Relaxed crystal structures

TlLaO3 (Pnma), relaxed in HSE06:
{"group": "Pnma", "cell": {"a": 6.119, "b": 8.495, "c": 5.785}, "sites": [["La", "4c", 0.0628, 0.25, 0.4799], ["Tl", "4a", 0, 0, 0], ["O", "4c", 0.438, 0.25, 0.6346], ["O", "8d", 0.19, 0.5702, 0.6929]]}

LaAuO3 (Pnma), relaxed in HSE06:
{"group": "Pnma", "cell": {"a": 7.312, "b": 7.102, "c": 5.738}, "sites": [["La", "4c", 0.1082, 0.25, 0.4779], ["Au", "4a", 0, 0, 0], ["O", "4c", 0.4309, 0.25, 0.6343], ["O", "8d", 0.1263, 0.5474, 0.7]]}

TlLaO3 (P63/mmc), relaxed in HSE06:
{"group": "P6_3/mmc", "cell": {"a": 3.933, "c": 12.221}, "sites": [["Tl", "2c", "1/3", "2/3", 0.25], ["La", "2a", 0, 0, 0], ["O", "2b", 0, 0, 0.25], ["O", "4f", "1/3", "2/3", 0.0762]]}

LaSbO3 (Pnma), relaxed in HSE06:
{"group": "Pnma", "cell": {"a": 6.544, "b": 12.721, "c": 4.003}, "sites": [["La", "4a", 0, 0, 0], ["Sb", "4c", 0.3362, 0.25, 0.9664], ["O", "4c", 0.0635, 0.25, 0.2008], ["O", "8d", 0.3353, 0.0797, 0.0075]]}

LaInO3 (P63/mmc), relaxed in HSE06:
{"group": "P6_3/mmc", "cell": {"a": 3.825, "c": 12.319}, "sites": [["La", "2a", 0, 0, 0], ["In", "2c", "1/3", "2/3", 0.25], ["O", "2b", 0, 0, 0.25], ["O", "4f", "1/3", "2/3", 0.082]]}

LaSbO3 (Pnma), relaxed in HSE06:
{"group": "Pnma", "cell": {"a": 6.177, "b": 8.635, "c": 5.865}, "sites": [["La", "4c", 0.0579, 0.25, 0.4795], ["Sb", "4a", 0, 0, 0], ["O", "4c", 0.4297, 0.25, 0.6412], ["O", "8d", 0.1938, 0.5731, 0.6899]]}

TlLa2InO6 (P21/c), relaxed in HSE06:
{"group": "P2_1/n", "cell": {"a": 5.753, "b": 6.028, "c": 8.365, "beta": 89.86}, "sites": [["La", "4e", 0.4818, 0.0584, 0.2488], ["In", "2a", 0, 0, 0], ["Tl", "2d", 0, 0, 0.5], ["O", "4e", 0.6247, 0.4448, 0.2565], ["O", "4e", 0.6887, 0.2003, 0.5683], ["O", "4e", 0.6976, 0.1899, 0.9368]]}
